Relaxed structures: Fd-3m PrPt2(110) on Pnma LaAsTe(001)

3 cells of PrPt2(110) on 4 of LaAsTe(001), with [001] along [100]; the film is strained by +1.7% and +1.5% in the plane and −1.3% along its normal. The learned potential PET-MAD placed the film on the substrate, for up to three pairs of terminations. DFT then relaxed up to 6 Å on each side of the interface, with the rest of the substrate held and the rest of the film rigid, and the same atoms of each slab alone.

The strained slab of Fd-3m PrPt2(110) alone (30 Pr and 60 Pt atoms), relaxed in r2SCAN+rVV10:
90
Lattice="0 7.8981 0 -16.7335 0 0 0 0 26.88" pbc="T T F"
Pt -0.696 7.038 7.165
Pt -11.859 7.074 7.167
Pt -6.265 7.076 7.167
Pr -9.063 6.665 8.143
Pr -14.648 6.65 8.169
Pr -3.477 6.651 8.169
Pr -11.852 4.388 8.273
Pr -6.274 4.389 8.273
Pr -0.696 4.364 8.269
Pt -16.022 1.531 8.622
Pt -13.259 1.531 8.615
Pt -10.444 1.54 8.611
Pt -7.681 1.541 8.612
Pt -4.867 1.53 8.616
Pt -2.103 1.532 8.622
Pt -14.64 3.709 9.398
Pt -9.063 3.716 9.394
Pt -3.486 3.709 9.397
Pt -11.85 7.41 9.735
Pt -6.278 7.41 9.735
Pt -0.696 7.405 9.735
Pt -16.029 5.436 11
Pt -13.251 5.44 10.997
Pt -10.452 5.434 10.998
Pt -7.671 5.431 11.001
Pt -4.873 5.441 10.996
Pt -2.095 5.434 11
Pr -14.639 0.484 11.085
Pr -9.062 0.488 11.077
Pr -3.484 0.484 11.085
Pr -11.854 2.495 11.084
Pr -6.269 2.495 11.084
Pr -0.695 2.492 11.088
Pt -14.639 3.443 12.332
Pt -9.064 3.436 12.326
Pt -3.488 3.443 12.332
Pt -11.849 7.38 12.379
Pt -6.277 7.38 12.379
Pt -0.696 7.377 12.38
Pt -16.036 1.466 13.719
Pt -13.239 1.474 13.717
Pt -10.458 1.466 13.719
Pt -7.661 1.474 13.717
Pt -4.881 1.466 13.719
Pt -2.083 1.474 13.717
Pr -11.85 4.447 13.717
Pr -6.272 4.447 13.717
Pr -0.695 4.447 13.717
Pr -14.639 6.392 13.717
Pr -9.062 6.392 13.717
Pr -3.484 6.392 13.717
Pt -11.85 7.351 15.032
Pt -6.272 7.351 15.032
Pt -0.694 7.351 15.032
Pt -14.639 3.442 15.131
Pt -9.061 3.442 15.131
Pt -3.483 3.442 15.131
Pr -14.64 0.458 16.366
Pr -9.062 0.458 16.366
Pr -3.484 0.458 16.366
Pr -11.849 2.531 16.386
Pr -6.271 2.531 16.386
Pr -0.693 2.531 16.386
Pt -16.024 5.412 16.476
Pt -13.243 5.405 16.476
Pt -10.446 5.412 16.476
Pt -7.665 5.405 16.476
Pt -4.868 5.412 16.476
Pt -2.087 5.405 16.476
Pt -11.849 7.39 17.701
Pt -6.271 7.39 17.701
Pt -0.693 7.39 17.701
Pt -14.636 3.741 18.134
Pt -9.058 3.741 18.134
Pt -3.48 3.741 18.134
Pt -16.014 1.511 18.843
Pt -13.257 1.515 18.842
Pt -10.436 1.511 18.843
Pt -7.679 1.515 18.842
Pt -4.858 1.511 18.843
Pt -2.101 1.515 18.842
Pr -11.847 4.19 19.421
Pr -6.269 4.19 19.421
Pr -0.691 4.19 19.421
Pr -14.637 6.639 19.439
Pr -9.059 6.639 19.439
Pr -3.481 6.639 19.439
Pt -11.843 6.963 20.272
Pt -6.265 6.963 20.272
Pt -0.688 6.963 20.272

The interface (40 As, 40 La, 30 Pr, 60 Pt and 40 Te atoms), relaxed in r2SCAN+rVV10:
210
Lattice="0 7.8981 0 -16.7335 0 0 0 0 51.2" pbc="T T F"
Te -15.685 3.256 6.543
Te -11.502 3.256 6.543
Te -7.319 3.256 6.543
Te -3.135 3.256 6.543
La -13.588 5.448 7.131
La -9.404 5.448 7.131
La -5.221 5.448 7.131
La -1.038 5.448 7.131
As -13.598 0.599 7.765
As -9.415 0.599 7.765
As -5.231 0.599 7.765
As -1.048 0.599 7.765
As -15.686 7.234 8.678
As -11.503 7.234 8.678
As -7.319 7.234 8.678
As -3.136 7.234 8.678
La -15.687 2.127 9.827
La -11.504 2.127 9.827
La -7.321 2.127 9.827
La -3.137 2.127 9.827
Te -13.595 4.531 10.073
Te -9.412 4.531 10.073
Te -5.228 4.531 10.073
Te -1.045 4.531 10.073
Te -13.596 0.729 11.944
Te -9.413 0.729 11.944
Te -5.229 0.729 11.944
Te -1.046 0.729 11.944
La -15.688 6.134 11.891
La -11.504 6.134 11.891
La -7.321 6.134 11.891
La -3.138 6.134 11.891
As -15.688 3.251 13.106
As -11.504 3.251 13.106
As -7.321 3.251 13.106
As -3.138 3.251 13.106
As -13.596 4.647 13.905
As -9.413 4.647 13.905
As -5.229 4.647 13.905
As -1.046 4.647 13.905
La -13.596 1.764 15.12
La -9.413 1.764 15.12
La -5.229 1.764 15.12
La -1.046 1.764 15.12
Te -15.688 7.169 15.067
Te -11.504 7.169 15.067
Te -7.321 7.169 15.067
Te -3.138 7.169 15.067
Te -15.688 3.22 17.124
Te -11.504 3.22 17.124
Te -7.321 3.22 17.124
Te -3.138 3.22 17.124
La -13.596 5.713 17.071
La -9.413 5.713 17.071
La -5.229 5.713 17.071
La -1.046 5.713 17.071
As -13.596 0.698 18.286
As -9.413 0.698 18.286
As -5.229 0.698 18.286
As -1.046 0.698 18.286
As -15.688 7.2 19.085
As -11.504 7.2 19.085
As -7.321 7.2 19.085
As -3.138 7.2 19.085
Te -13.596 4.678 20.247
Te -9.413 4.678 20.247
Te -5.229 4.678 20.247
Te -1.046 4.678 20.247
La -15.688 2.185 20.3
La -11.504 2.185 20.3
La -7.321 2.185 20.3
La -3.138 2.185 20.3
Te -13.596 0.729 22.304
Te -9.413 0.729 22.304
Te -5.229 0.729 22.304
Te -1.046 0.729 22.304
La -15.688 6.134 22.251
La -11.504 6.134 22.251
La -7.321 6.134 22.251
La -3.138 6.134 22.251
As -15.688 3.251 23.466
As -11.504 3.251 23.466
As -7.321 3.251 23.466
As -3.138 3.251 23.466
As -13.596 4.647 24.265
As -9.413 4.647 24.265
As -5.229 4.647 24.265
As -1.046 4.647 24.265
Te -15.688 7.169 25.427
Te -11.504 7.169 25.427
Te -7.321 7.169 25.427
Te -3.138 7.169 25.427
La -13.596 1.764 25.48
La -9.413 1.764 25.48
La -5.229 1.764 25.48
La -1.046 1.764 25.48
Te -11.518 3.227 27.435
Te -7.311 3.222 27.433
Te -15.715 3.252 27.443
Te -3.11 3.253 27.442
La -13.617 5.694 27.416
La -9.412 5.702 27.417
La -5.206 5.694 27.422
La -1.044 5.698 27.393
As -1.044 0.605 28.638
As -13.704 0.662 28.648
As -5.122 0.658 28.648
As -9.472 0.28 29.167
As -15.677 7.194 29.407
As -3.129 7.202 29.4
As -11.838 7.138 29.671
As -6.956 7.147 29.663
Te -9.414 4.531 30.313
La -15.802 2.139 30.543
La -3.029 2.138 30.54
La -11.504 2.107 30.592
La -7.351 2.089 30.572
Te -13.528 4.481 30.568
Te -5.313 4.453 30.571
Te -1.046 4.912 30.692
Pr -9.413 6.964 32.23
Pt -12.193 7.433 32.163
Pt -6.632 7.438 32.158
Pt -1.051 7.223 32.261
Pr -14.985 6.663 32.446
Pr -3.85 6.657 32.423
Pt -9.419 3.405 32.589
Pt -14.807 3.639 32.727
Pt -4.019 3.635 32.73
Pt -2.421 1.348 33.553
Pt -16.412 1.353 33.553
Pr -12.064 4.508 33.648
Pr -6.768 4.501 33.643
Pt -10.858 1.384 33.747
Pt -7.975 1.383 33.744
Pt -13.622 1.317 33.76
Pt -5.21 1.316 33.763
Pr -1.051 4.336 33.775
Pt -12.197 7.156 34.92
Pt -6.64 7.152 34.916
Pt -1.048 7.209 34.981
Pt -15.146 3.139 35.178
Pt -3.682 3.136 35.181
Pt -9.415 3.212 35.151
Pr -14.967 0.028 36.135
Pr -9.415 0.043 36.13
Pr -3.865 0.022 36.129
Pr -1.049 2.088 36.416
Pr -12.228 2.201 36.393
Pr -6.601 2.199 36.392
Pt -13.59 5.131 36.365
Pt -5.24 5.131 36.365
Pt -10.813 5.174 36.44
Pt -8.016 5.172 36.44
Pt -16.388 5.189 36.464
Pt -2.441 5.188 36.465
Pt -14.993 3.207 37.738
Pt -9.416 3.207 37.738
Pt -3.838 3.207 37.738
Pt -12.206 7.157 37.738
Pt -6.628 7.157 37.738
Pt -1.05 7.157 37.738
Pt -16.381 1.227 39.093
Pt -13.6 1.234 39.095
Pt -10.803 1.227 39.093
Pt -8.022 1.234 39.095
Pt -5.225 1.227 39.093
Pt -2.445 1.234 39.095
Pr -12.203 4.207 39.093
Pr -6.625 4.207 39.093
Pr -1.048 4.207 39.093
Pr -14.992 6.152 39.093
Pr -9.414 6.152 39.093
Pr -3.836 6.152 39.093
Pt -14.992 3.234 40.474
Pt -9.414 3.234 40.474
Pt -3.836 3.234 40.474
Pt -12.201 7.128 40.47
Pt -6.623 7.128 40.47
Pt -1.045 7.128 40.47
Pr -14.983 0.215 41.69
Pr -9.406 0.215 41.69
Pr -3.828 0.215 41.69
Pr -12.196 2.244 41.692
Pr -6.618 2.244 41.692
Pr -1.041 2.244 41.692
Pt -16.38 5.19 41.857
Pt -13.589 5.175 41.855
Pt -10.802 5.19 41.857
Pt -8.011 5.175 41.855
Pt -5.224 5.19 41.857
Pt -2.433 5.175 41.855
Pt -14.997 3.475 43.466
Pt -9.419 3.475 43.466
Pt -3.841 3.475 43.466
Pt -12.206 6.89 43.47
Pt -6.629 6.89 43.47
Pt -1.051 6.89 43.47
Pt -16.375 1.221 44.108
Pt -13.59 1.24 44.11
Pt -10.797 1.221 44.108
Pt -8.012 1.24 44.11
Pt -5.219 1.221 44.108
Pt -2.435 1.24 44.11
Pr -12.207 4.008 44.572
Pr -6.629 4.008 44.572
Pr -1.051 4.008 44.572
Pr -14.991 6.368 44.583
Pr -9.413 6.368 44.583
Pr -3.836 6.368 44.583

The strained slab of Fd-3m PrPt2(110) alone (30 Pr and 60 Pt atoms), relaxed in r2SCAN+rVV10:
90
Lattice="0 7.8981 0 -16.7335 0 0 0 0 25.6" pbc="T T F"
Pr -14.995 6.675 6.801
Pr -9.417 6.68 6.776
Pr -3.84 6.676 6.797
Pt -12.204 7.215 6.894
Pt -6.63 7.216 6.894
Pt -1.051 7.214 6.894
Pt -14.993 3.78 7.04
Pt -9.416 3.784 7.038
Pt -3.841 3.78 7.04
Pr -12.201 4.388 8.015
Pr -6.632 4.389 8.015
Pr -1.051 4.385 8.014
Pt -16.387 1.313 8.246
Pt -13.602 1.315 8.246
Pt -10.81 1.313 8.245
Pt -8.024 1.314 8.245
Pt -5.232 1.314 8.245
Pt -2.446 1.314 8.246
Pt -12.209 7.153 9.505
Pt -6.627 7.153 9.505
Pt -1.05 7.152 9.504
Pt -14.996 3.227 9.558
Pt -9.418 3.227 9.557
Pt -3.84 3.227 9.558
Pr -14.995 0.065 10.636
Pr -9.417 0.06 10.631
Pr -3.839 0.064 10.635
Pr -12.204 2.196 10.827
Pr -6.629 2.196 10.826
Pr -1.05 2.196 10.827
Pt -16.396 5.142 10.886
Pt -13.593 5.14 10.886
Pt -10.818 5.142 10.886
Pt -8.015 5.14 10.885
Pt -5.24 5.142 10.886
Pt -2.437 5.141 10.885
Pt -14.995 3.172 12.181
Pt -9.417 3.172 12.181
Pt -3.839 3.172 12.181
Pt -12.207 7.122 12.182
Pt -6.63 7.122 12.182
Pt -1.052 7.122 12.182
Pt -16.383 1.193 13.536
Pt -13.602 1.2 13.539
Pt -10.805 1.193 13.536
Pt -8.024 1.2 13.539
Pt -5.227 1.193 13.536
Pt -2.446 1.2 13.539
Pr -12.205 4.173 13.537
Pr -6.627 4.173 13.537
Pr -1.049 4.173 13.537
Pr -14.994 6.117 13.537
Pr -9.416 6.117 13.537
Pr -3.838 6.117 13.537
Pt -14.994 3.199 14.917
Pt -9.416 3.199 14.917
Pt -3.838 3.199 14.917
Pt -12.203 7.093 14.913
Pt -6.625 7.093 14.913
Pt -1.047 7.093 14.913
Pr -14.985 0.181 16.133
Pr -9.407 0.181 16.133
Pr -3.83 0.181 16.133
Pr -12.198 2.209 16.135
Pr -6.62 2.209 16.135
Pr -1.042 2.209 16.135
Pt -13.591 5.14 16.299
Pt -8.013 5.14 16.299
Pt -2.435 5.14 16.299
Pt -16.382 5.155 16.301
Pt -10.804 5.155 16.301
Pt -5.226 5.155 16.301
Pt -14.998 3.44 17.91
Pt -9.42 3.44 17.91
Pt -3.842 3.44 17.91
Pt -12.208 6.856 17.914
Pt -6.63 6.856 17.914
Pt -1.052 6.856 17.914
Pt -16.376 1.187 18.552
Pt -13.592 1.206 18.553
Pt -10.799 1.187 18.552
Pt -8.014 1.206 18.553
Pt -5.221 1.187 18.552
Pt -2.436 1.206 18.553
Pr -12.208 3.973 19.016
Pr -6.63 3.973 19.016
Pr -1.053 3.973 19.016
Pr -14.993 6.333 19.027
Pr -9.415 6.333 19.027
Pr -3.837 6.333 19.027

The interface (40 As, 40 La, 30 Pr, 60 Pt and 40 Te atoms), relaxed in r2SCAN+rVV10:
210
Lattice="0 7.8981 0 -16.7335 0 0 0 0 51.84" pbc="T T F"
Te -15.685 3.256 6.616
Te -11.502 3.256 6.616
Te -7.319 3.256 6.616
Te -3.135 3.256 6.616
La -13.588 5.448 7.203
La -9.404 5.448 7.203
La -5.221 5.448 7.203
La -1.038 5.448 7.203
As -13.598 0.599 7.838
As -9.415 0.599 7.838
As -5.231 0.599 7.838
As -1.048 0.599 7.838
As -15.686 7.234 8.75
As -11.503 7.234 8.75
As -7.319 7.234 8.75
As -3.136 7.234 8.75
La -15.687 2.127 9.9
La -11.504 2.127 9.9
La -7.321 2.127 9.9
La -3.137 2.127 9.9
Te -13.595 4.531 10.146
Te -9.412 4.531 10.146
Te -5.228 4.531 10.146
Te -1.045 4.531 10.146
Te -13.596 0.729 12.017
Te -9.413 0.729 12.017
Te -5.229 0.729 12.017
Te -1.046 0.729 12.017
La -15.688 6.134 11.963
La -11.504 6.134 11.963
La -7.321 6.134 11.963
La -3.138 6.134 11.963
As -15.688 3.251 13.178
As -11.504 3.251 13.178
As -7.321 3.251 13.178
As -3.138 3.251 13.178
As -13.596 4.647 13.978
As -9.413 4.647 13.978
As -5.229 4.647 13.978
As -1.046 4.647 13.978
Te -15.688 7.169 15.139
Te -11.504 7.169 15.139
Te -7.321 7.169 15.139
Te -3.138 7.169 15.139
La -13.596 1.764 15.193
La -9.413 1.764 15.193
La -5.229 1.764 15.193
La -1.046 1.764 15.193
La -13.596 5.713 17.143
La -9.413 5.713 17.143
La -5.229 5.713 17.143
La -1.046 5.713 17.143
Te -15.688 3.22 17.197
Te -11.504 3.22 17.197
Te -7.321 3.22 17.197
Te -3.138 3.22 17.197
As -13.596 0.698 18.359
As -9.413 0.698 18.359
As -5.229 0.698 18.359
As -1.046 0.698 18.359
As -15.688 7.2 19.158
As -11.504 7.2 19.158
As -7.321 7.2 19.158
As -3.138 7.2 19.158
Te -13.596 4.678 20.319
Te -9.413 4.678 20.319
Te -5.229 4.678 20.319
Te -1.046 4.678 20.319
La -15.688 2.185 20.373
La -11.504 2.185 20.373
La -7.321 2.185 20.373
La -3.138 2.185 20.373
La -15.688 6.134 22.323
La -11.504 6.134 22.323
La -7.321 6.134 22.323
La -3.138 6.134 22.323
Te -13.596 0.729 22.377
Te -9.413 0.729 22.377
Te -5.229 0.729 22.377
Te -1.046 0.729 22.377
As -15.688 3.251 23.539
As -11.504 3.251 23.539
As -7.321 3.251 23.539
As -3.138 3.251 23.539
As -13.596 4.647 24.338
As -9.413 4.647 24.338
As -5.229 4.647 24.338
As -1.046 4.647 24.338
Te -15.688 7.169 25.5
Te -11.504 7.169 25.5
Te -7.321 7.169 25.5
Te -3.138 7.169 25.5
La -13.596 1.764 25.553
La -9.413 1.764 25.553
La -5.229 1.764 25.553
La -1.046 1.764 25.553
Te -15.687 3.339 27.432
Te -11.491 3.263 27.512
Te -3.152 3.268 27.517
La -13.558 5.724 27.537
La -9.38 5.68 27.463
La -5.261 5.684 27.477
La -1.078 5.728 27.535
Te -7.319 3.178 27.552
As -9.301 0.596 28.749
As -1.229 0.55 28.849
As -13.413 0.555 28.846
As -5.344 0.6 28.767
As -15.665 7.33 29.408
As -11.313 7.117 29.553
As -7.322 7.124 29.595
As -3.323 7.123 29.567
La -15.675 2.233 30.4
La -11.268 2.107 30.601
La -3.373 2.12 30.615
Te -9.241 4.656 30.628
Te -5.422 4.641 30.668
Te -13.446 4.471 30.809
Te -1.173 4.482 30.783
La -7.342 2.078 30.875
Pr -13.566 7.362 31.785
Pr -1.024 7.388 31.764
Pr -7.342 6.224 32.908
Pr -3.582 5.012 33.102
Pt -14.411 1.678 33.236
Pt -0.339 1.716 33.242
Pr -10.972 4.842 33.164
Pt -5.991 1.347 33.309
Pt -8.832 1.382 33.289
Pt -3.173 1.426 33.259
Pt -11.594 1.473 33.266
Pr -15.712 4.55 33.32
Pt -15.741 7.339 34.295
Pt -7.427 3.364 34.415
Pt -10.216 7.318 34.398
Pt -4.572 7.325 34.428
Pt -12.996 3.387 34.609
Pt -1.809 3.365 34.613
Pr -12.954 0.217 35.602
Pr -1.83 0.223 35.61
Pr -4.655 2.559 35.726
Pt -8.786 5.385 35.727
Pt -6.018 5.391 35.723
Pr -7.394 0.37 35.844
Pr -10.137 2.506 35.796
Pt -0.424 5.39 35.843
Pt -14.369 5.39 35.878
Pr -15.758 2.33 35.965
Pt -11.574 5.362 35.97
Pt -3.23 5.362 35.978
Pt -7.393 3.481 37.194
Pt -15.771 7.379 37.162
Pt -10.141 7.37 37.172
Pt -4.655 7.373 37.18
Pt -12.997 3.436 37.256
Pt -1.782 3.444 37.258
Pt -14.361 1.443 38.524
Pt -8.783 1.443 38.524
Pt -3.205 1.443 38.524
Pt -11.58 1.45 38.527
Pt -6.002 1.45 38.527
Pt -0.424 1.45 38.527
Pr -15.761 4.423 38.525
Pr -10.183 4.423 38.525
Pr -4.605 4.423 38.525
Pr -12.972 6.368 38.525
Pr -7.394 6.368 38.525
Pr -1.816 6.368 38.525
Pt -12.974 3.424 39.881
Pt -7.396 3.424 39.881
Pt -1.819 3.424 39.881
Pt -15.762 7.372 39.881
Pt -10.184 7.372 39.881
Pt -4.606 7.372 39.881
Pt -14.366 5.399 41.234
Pt -11.573 5.396 41.235
Pt -8.788 5.399 41.234
Pt -5.995 5.396 41.235
Pt -3.21 5.399 41.234
Pt -0.417 5.396 41.235
Pr -12.975 0.385 41.289
Pr -7.397 0.385 41.289
Pr -1.82 0.385 41.289
Pr -15.767 2.509 41.289
Pr -10.189 2.509 41.289
Pr -4.612 2.509 41.289
Pt -12.974 3.45 42.538
Pt -7.396 3.45 42.538
Pt -1.818 3.45 42.538
Pt -15.757 7.341 42.547
Pt -10.179 7.341 42.547
Pt -4.601 7.341 42.547
Pt -14.369 1.455 43.822
Pt -11.583 1.451 43.822
Pt -8.791 1.455 43.822
Pt -6.005 1.451 43.822
Pt -3.213 1.455 43.822
Pt -0.427 1.451 43.822
Pr -15.767 4.204 44.56
Pr -10.189 4.204 44.56
Pr -4.611 4.204 44.56
Pr -12.982 6.616 44.575
Pr -7.404 6.616 44.575
Pr -1.826 6.616 44.575
Pt -12.975 3.667 45.118
Pt -7.397 3.667 45.118
Pt -1.819 3.667 45.118
Pt -15.77 7.157 45.128
Pt -10.192 7.157 45.128
Pt -4.614 7.157 45.128

The strained slab of Fd-3m PrPt2(110) alone (30 Pr and 60 Pt atoms), relaxed in r2SCAN+rVV10:
90
Lattice="0 7.8981 0 -16.7335 0 0 0 0 25.6" pbc="T T F"
Pr -15.75 4.217 6.914
Pr -10.173 4.217 6.914
Pr -4.595 4.217 6.914
Pr -12.962 6.542 6.91
Pr -7.384 6.542 6.91
Pr -1.806 6.542 6.91
Pt -14.355 1.428 7.242
Pt -11.567 1.43 7.242
Pt -8.778 1.428 7.242
Pt -5.989 1.43 7.242
Pt -3.2 1.428 7.242
Pt -0.411 1.43 7.242
Pt -12.963 3.595 8.008
Pt -7.385 3.595 8.008
Pt -1.807 3.595 8.008
Pt -15.751 7.161 8.007
Pt -10.173 7.161 8.007
Pt -4.595 7.161 8.007
Pt -14.354 5.381 9.53
Pt -11.565 5.376 9.529
Pt -8.776 5.381 9.53
Pt -5.987 5.376 9.529
Pt -3.198 5.381 9.53
Pt -0.409 5.376 9.529
Pr -12.96 0.438 9.672
Pr -7.383 0.438 9.672
Pr -1.805 0.438 9.672
Pr -15.749 2.416 9.673
Pr -10.172 2.416 9.673
Pr -4.594 2.416 9.673
Pt -12.962 3.427 10.879
Pt -7.384 3.427 10.879
Pt -1.806 3.427 10.879
Pt -15.752 7.33 10.88
Pt -10.174 7.33 10.88
Pt -4.596 7.33 10.88
Pt -14.349 1.425 12.242
Pt -11.569 1.432 12.245
Pt -8.771 1.425 12.242
Pt -5.991 1.432 12.245
Pt -3.194 1.425 12.242
Pt -0.413 1.432 12.245
Pr -15.75 4.404 12.243
Pr -10.172 4.404 12.243
Pr -4.594 4.404 12.243
Pr -12.96 6.349 12.243
Pr -7.383 6.349 12.243
Pr -1.805 6.349 12.243
Pt -12.963 3.405 13.6
Pt -7.385 3.405 13.6
Pt -1.808 3.405 13.6
Pt -15.751 7.354 13.599
Pt -10.173 7.354 13.599
Pt -4.595 7.354 13.599
Pr -12.964 0.367 15.008
Pr -7.386 0.367 15.008
Pr -1.809 0.367 15.008
Pr -15.756 2.491 15.008
Pr -10.178 2.491 15.008
Pr -4.601 2.491 15.008
Pt -14.355 5.38 14.952
Pt -11.562 5.378 14.954
Pt -8.777 5.38 14.952
Pt -5.984 5.378 14.954
Pt -3.199 5.38 14.952
Pt -0.406 5.378 14.954
Pt -12.962 3.431 16.256
Pt -7.385 3.431 16.256
Pt -1.807 3.431 16.256
Pt -15.746 7.322 16.265
Pt -10.168 7.322 16.265
Pt -4.59 7.322 16.265
Pt -14.358 1.437 17.541
Pt -11.572 1.432 17.54
Pt -8.78 1.437 17.541
Pt -5.994 1.432 17.54
Pt -3.202 1.437 17.541
Pt -0.416 1.432 17.54
Pr -15.756 4.185 18.278
Pr -10.178 4.185 18.278
Pr -4.6 4.185 18.278
Pr -12.971 6.597 18.293
Pr -7.393 6.597 18.293
Pr -1.815 6.597 18.293
Pt -12.964 3.648 18.837
Pt -7.386 3.648 18.837
Pt -1.808 3.648 18.837
Pt -15.759 7.138 18.847
Pt -10.181 7.138 18.847
Pt -4.603 7.138 18.847
